Relaxed structures from a DFT study of CH3C(C)OH adsorbed on Rh(211)

They can include metastable forms and reference structures, such as a clean host or a free molecule. Learned potentials proposed many of the starting structures, and made any amorphous part.

A slab (C3H4ORh72), relaxed in rev-vdW-DF2 with the first 36 atoms held:
80
Lattice="10.4379 0 0 -2.0876 10.227 0 0 0 25" pbc="T T F"
Rh 9.394 0.852 6
Rh 7.307 2.557 6
Rh 5.219 4.261 6
Rh 3.131 5.966 6
Rh 1.044 7.67 6
Rh -1.044 9.375 6
Rh 3.479 0 6.778
Rh 1.392 1.704 6.778
Rh -0.696 3.409 6.778
Rh 7.654 5.114 6.778
Rh 5.567 6.818 6.778
Rh 3.479 8.523 6.778
Rh 5.915 0.852 7.556
Rh 3.827 2.557 7.556
Rh 1.74 4.261 7.556
Rh -0.348 5.966 7.556
Rh 8.002 7.67 7.556
Rh 5.915 9.375 7.556
Rh 0 0 8.334
Rh 8.35 1.704 8.334
Rh 6.263 3.409 8.334
Rh 4.175 5.114 8.334
Rh 2.088 6.818 8.334
Rh 0 8.523 8.334
Rh 2.436 0.852 9.112
Rh 0.348 2.557 9.112
Rh 8.698 4.261 9.112
Rh 6.611 5.966 9.112
Rh 4.523 7.67 9.112
Rh 2.436 9.375 9.112
Rh 6.959 0 9.89
Rh 4.871 1.704 9.89
Rh 2.783 3.409 9.89
Rh 0.696 5.114 9.89
Rh -1.392 6.818 9.89
Rh 6.959 8.523 9.89
Rh 3.123 5.951 10.648
Rh 1.031 7.655 10.648
Rh 9.38 0.834 10.656
Rh 7.295 2.545 10.656
Rh 5.205 4.25 10.662
Rh -1.056 9.358 10.654
Rh 1.372 1.676 11.401
Rh 9.722 3.383 11.401
Rh 7.638 5.089 11.396
Rh 5.546 6.791 11.405
Rh 3.452 8.488 11.405
Rh 1.371 10.203 11.389
Rh 5.916 0.854 12.174
Rh 3.821 2.553 12.177
Rh 1.727 4.247 12.15
Rh -0.349 5.962 12.18
Rh 8.005 7.666 12.179
Rh 5.913 9.376 12.174
Rh 0.005 -0.001 13.039
Rh 8.349 1.71 13.043
Rh 6.243 3.411 13.032
Rh 0.011 8.499 13.03
Rh 4.193 5.146 13.12
Rh 2.103 6.812 13.078
Rh 2.421 0.804 13.685
Rh 0.326 2.531 13.696
Rh 8.683 4.246 13.696
Rh 6.63 5.958 13.705
Rh 4.561 7.717 13.712
Rh 2.427 9.391 13.701
Rh 4.815 1.659 14.411
Rh 2.766 3.363 14.411
Rh 9.015 6.771 14.421
Rh 6.952 8.495 14.415
Rh 4.844 10.213 14.417
Rh 0.657 5.06 14.491
C 2.717 5.477 14.592
H 2.143 7.696 15.508
C 2.361 5.84 15.93
O 2.14 7.11 16.32
H 2.649 3.878 16.81
C 2.544 4.933 17.113
H 3.46 5.234 17.649
H 1.696 5.025 17.806

A slab (C3H4ORh72), relaxed in rev-vdW-DF2 with the first 36 atoms held:
80
Lattice="10.4379 0 0 -2.0876 10.227 0 0 0 25" pbc="T T F"
Rh 9.394 0.852 6
Rh 7.307 2.557 6
Rh 5.219 4.261 6
Rh 3.131 5.966 6
Rh 1.044 7.67 6
Rh -1.044 9.375 6
Rh 3.479 0 6.778
Rh 1.392 1.704 6.778
Rh -0.696 3.409 6.778
Rh 7.654 5.114 6.778
Rh 5.567 6.818 6.778
Rh 3.479 8.523 6.778
Rh 5.915 0.852 7.556
Rh 3.827 2.557 7.556
Rh 1.74 4.261 7.556
Rh -0.348 5.966 7.556
Rh 8.002 7.67 7.556
Rh 5.915 9.375 7.556
Rh 0 0 8.334
Rh 8.35 1.704 8.334
Rh 6.263 3.409 8.334
Rh 4.175 5.114 8.334
Rh 2.088 6.818 8.334
Rh 0 8.523 8.334
Rh 2.436 0.852 9.112
Rh 0.348 2.557 9.112
Rh 8.698 4.261 9.112
Rh 6.611 5.966 9.112
Rh 4.523 7.67 9.112
Rh 2.436 9.375 9.112
Rh 6.959 0 9.89
Rh 4.871 1.704 9.89
Rh 2.783 3.409 9.89
Rh 0.696 5.114 9.89
Rh -1.392 6.818 9.89
Rh 6.959 8.523 9.89
Rh 9.383 0.841 10.641
Rh 7.288 2.545 10.647
Rh 3.132 5.96 10.642
Rh -1.04 9.348 10.624
Rh 5.208 4.247 10.656
Rh 1.039 7.651 10.652
Rh 1.371 1.688 11.401
Rh 9.72 3.379 11.418
Rh 7.634 5.093 11.403
Rh 5.551 6.796 11.403
Rh 3.464 8.501 11.395
Rh 1.374 10.202 11.395
Rh 5.927 0.849 12.193
Rh 3.826 2.56 12.176
Rh 1.742 4.264 12.17
Rh -0.347 5.964 12.179
Rh 7.995 7.684 12.182
Rh 5.895 9.366 12.177
Rh 6.273 3.4 13.033
Rh 4.18 5.112 13.043
Rh 2.087 6.808 13.037
Rh 0.005 8.52 13.024
Rh -2.048 10.2 13.005
Rh 8.332 1.692 13.137
Rh 2.467 0.84 13.702
Rh 8.672 4.302 13.717
Rh 6.606 5.973 13.708
Rh 4.508 7.638 13.699
Rh 2.422 9.356 13.686
Rh 0.341 2.533 13.831
Rh 4.824 1.667 14.412
Rh 2.747 3.365 14.412
Rh 0.653 5.067 14.411
Rh 9.015 6.797 14.415
C 9.656 1.008 14.491
Rh 6.922 8.584 14.48
Rh 4.737 10.158 14.479
C 9.341 0.157 15.63
O 8.048 0.514 16.237
H 7.953 1.492 16.17
H -1.198 9.85 16.256
C 8.276 10.119 16.708
H 0.066 0.797 17.326
H 7.946 9.301 17.366

A slab (C3H4ORh72), relaxed in rev-vdW-DF2 with the first 36 atoms held:
80
Lattice="10.4379 0 0 -2.0876 10.227 0 0 0 25" pbc="T T F"
Rh 9.394 0.852 6
Rh 7.307 2.557 6
Rh 5.219 4.261 6
Rh 3.131 5.966 6
Rh 1.044 7.67 6
Rh -1.044 9.375 6
Rh 3.479 0 6.778
Rh 1.392 1.704 6.778
Rh -0.696 3.409 6.778
Rh 7.654 5.114 6.778
Rh 5.567 6.818 6.778
Rh 3.479 8.523 6.778
Rh 5.915 0.852 7.556
Rh 3.827 2.557 7.556
Rh 1.74 4.261 7.556
Rh -0.348 5.966 7.556
Rh 8.002 7.67 7.556
Rh 5.915 9.375 7.556
Rh 0 0 8.334
Rh 8.35 1.704 8.334
Rh 6.263 3.409 8.334
Rh 4.175 5.114 8.334
Rh 2.088 6.818 8.334
Rh 0 8.523 8.334
Rh 2.436 0.852 9.112
Rh 0.348 2.557 9.112
Rh 8.698 4.261 9.112
Rh 6.611 5.966 9.112
Rh 4.523 7.67 9.112
Rh 2.436 9.375 9.112
Rh 6.959 0 9.89
Rh 4.871 1.704 9.89
Rh 2.783 3.409 9.89
Rh 0.696 5.114 9.89
Rh -1.392 6.818 9.89
Rh 6.959 8.523 9.89
Rh 9.386 0.842 10.661
Rh 7.298 2.542 10.66
Rh 5.207 4.249 10.657
Rh 3.124 5.957 10.655
Rh 1.032 7.655 10.659
Rh -1.057 9.361 10.659
Rh 1.379 1.686 11.406
Rh 9.732 3.389 11.412
Rh 7.637 5.087 11.391
Rh 5.548 6.8 11.393
Rh 3.463 8.502 11.394
Rh 1.369 10.202 11.393
Rh 5.914 0.851 12.179
Rh 3.815 2.549 12.167
Rh 1.748 4.262 12.17
Rh -0.348 5.957 12.184
Rh 7.999 7.666 12.181
Rh 5.912 9.374 12.178
Rh 6.247 3.404 13.034
Rh 4.166 5.113 13.037
Rh 2.089 6.813 13.037
Rh -0.002 8.507 13.035
Rh 8.345 1.708 13.059
Rh -2.085 10.224 13.054
Rh 2.447 0.808 13.687
Rh 8.657 4.274 13.688
Rh 6.589 5.96 13.691
Rh 4.513 7.662 13.698
Rh 2.433 9.363 13.696
Rh 0.302 2.498 13.764
Rh 4.839 1.654 14.419
Rh 8.981 6.791 14.422
Rh 6.917 8.483 14.418
Rh 4.837 10.182 14.417
Rh 2.829 3.364 14.488
Rh 0.643 5.161 14.481
C 1.071 3.392 15.357
H 9.265 3.039 16.152
C 0.483 3.906 16.531
O 9.67 3.545 16.901
H 2.204 4.961 17.259
C 1.234 4.6 17.62
H 0.646 5.443 18.01
H 1.402 3.895 18.452

A slab (C3H4ORh72), relaxed in rev-vdW-DF2 with the first 36 atoms held:
80
Lattice="10.4379 0 0 -2.0876 10.227 0 0 0 25" pbc="T T F"
Rh 9.394 0.852 6
Rh 7.307 2.557 6
Rh 5.219 4.261 6
Rh 3.131 5.966 6
Rh 1.044 7.67 6
Rh -1.044 9.375 6
Rh 3.479 0 6.778
Rh 1.392 1.704 6.778
Rh -0.696 3.409 6.778
Rh 7.654 5.114 6.778
Rh 5.567 6.818 6.778
Rh 3.479 8.523 6.778
Rh 5.915 0.852 7.556
Rh 3.827 2.557 7.556
Rh 1.74 4.261 7.556
Rh -0.348 5.966 7.556
Rh 8.002 7.67 7.556
Rh 5.915 9.375 7.556
Rh 0 0 8.334
Rh 8.35 1.704 8.334
Rh 6.263 3.409 8.334
Rh 4.175 5.114 8.334
Rh 2.088 6.818 8.334
Rh 0 8.523 8.334
Rh 2.436 0.852 9.112
Rh 0.348 2.557 9.112
Rh 8.698 4.261 9.112
Rh 6.611 5.966 9.112
Rh 4.523 7.67 9.112
Rh 2.436 9.375 9.112
Rh 6.959 0 9.89
Rh 4.871 1.704 9.89
Rh 2.783 3.409 9.89
Rh 0.696 5.114 9.89
Rh -1.392 6.818 9.89
Rh 6.959 8.523 9.89
Rh 7.302 2.539 10.64
Rh 5.211 4.253 10.628
Rh 3.114 5.957 10.639
Rh 9.384 0.836 10.656
Rh 1.03 7.659 10.654
Rh -1.052 9.366 10.651
Rh 1.369 1.68 11.403
Rh 9.724 3.387 11.4
Rh 7.63 5.09 11.414
Rh 5.549 6.786 11.417
Rh 3.462 8.499 11.4
Rh 1.371 10.2 11.403
Rh 3.812 2.539 12.148
Rh 5.913 0.851 12.179
Rh 1.74 4.26 12.18
Rh -0.349 5.971 12.179
Rh 7.989 7.652 12.185
Rh 5.918 9.373 12.18
Rh 8.344 1.706 13.035
Rh 6.268 3.405 13.015
Rh 4.175 5.119 13.024
Rh 2.092 6.812 13.029
Rh -0.002 8.522 13.045
Rh -2.087 10.224 13.045
Rh 2.432 0.85 13.706
Rh 0.345 2.543 13.698
Rh 8.724 4.257 13.701
Rh 4.512 7.694 13.705
Rh 2.423 9.368 13.698
Rh 6.575 5.929 13.849
Rh 4.86 1.726 14.43
Rh 2.811 3.405 14.437
Rh 0.676 5.062 14.415
Rh 9.016 6.772 14.421
Rh 6.92 8.488 14.42
Rh 4.824 10.199 14.416
C 4.926 3.919 14.56
C 5.631 4.699 15.582
H 7.011 3.363 15.678
H 4.115 6.19 15.977
O 6.672 4.1 16.246
C 4.916 5.652 16.503
H 5.623 6.372 16.937
H 4.469 5.07 17.329

A slab (C3H4ORh72), relaxed in rev-vdW-DF2 with the first 36 atoms held:
80
Lattice="10.4379 0 0 -2.0876 10.227 0 0 0 25" pbc="T T F"
Rh 9.394 0.852 6
Rh 7.307 2.557 6
Rh 5.219 4.261 6
Rh 3.131 5.966 6
Rh 1.044 7.67 6
Rh -1.044 9.375 6
Rh 3.479 0 6.778
Rh 1.392 1.704 6.778
Rh -0.696 3.409 6.778
Rh 7.654 5.114 6.778
Rh 5.567 6.818 6.778
Rh 3.479 8.523 6.778
Rh 5.915 0.852 7.556
Rh 3.827 2.557 7.556
Rh 1.74 4.261 7.556
Rh -0.348 5.966 7.556
Rh 8.002 7.67 7.556
Rh 5.915 9.375 7.556
Rh 0 0 8.334
Rh 8.35 1.704 8.334
Rh 6.263 3.409 8.334
Rh 4.175 5.114 8.334
Rh 2.088 6.818 8.334
Rh 0 8.523 8.334
Rh 2.436 0.852 9.112
Rh 0.348 2.557 9.112
Rh 8.698 4.261 9.112
Rh 6.611 5.966 9.112
Rh 4.523 7.67 9.112
Rh 2.436 9.375 9.112
Rh 6.959 0 9.89
Rh 4.871 1.704 9.89
Rh 2.783 3.409 9.89
Rh 0.696 5.114 9.89
Rh -1.392 6.818 9.89
Rh 6.959 8.523 9.89
Rh 1.035 7.655 10.65
Rh -1.053 9.364 10.637
Rh 9.381 0.84 10.65
Rh 7.294 2.543 10.654
Rh 5.205 4.246 10.655
Rh 3.119 5.951 10.657
Rh 1.368 1.673 11.407
Rh 9.722 3.387 11.396
Rh 7.633 5.085 11.402
Rh 5.543 6.792 11.401
Rh 3.462 8.499 11.397
Rh 1.368 10.199 11.407
Rh 7.988 7.654 12.147
Rh 5.917 0.853 12.179
Rh 3.818 2.545 12.184
Rh 1.739 4.262 12.178
Rh -0.351 5.963 12.178
Rh 5.915 9.37 12.181
Rh 8.356 1.693 13.034
Rh 6.265 3.407 13.04
Rh 4.173 5.116 13.041
Rh 2.076 6.822 13.039
Rh 0.008 0.009 13.062
Rh 0.005 8.527 13.056
Rh 2.442 0.871 13.748
Rh 0.338 2.579 13.704
Rh 8.686 4.246 13.696
Rh 6.597 5.953 13.702
Rh 4.512 7.656 13.697
Rh 2.458 9.37 13.703
Rh 4.855 1.668 14.42
Rh 2.751 3.391 14.421
Rh 0.647 5.079 14.418
Rh 9.013 6.799 14.421
Rh 6.96 8.494 14.431
Rh 4.843 10.173 14.417
C -1.374 8.982 14.592
H 0.649 8.374 15.74
C -0.837 9.55 15.793
H 10.179 0.81 16.115
O 0.245 9.026 16.376
C 0.554 0.318 16.661
H 1.27 1.067 17.03
H -1.948 10.023 17.541
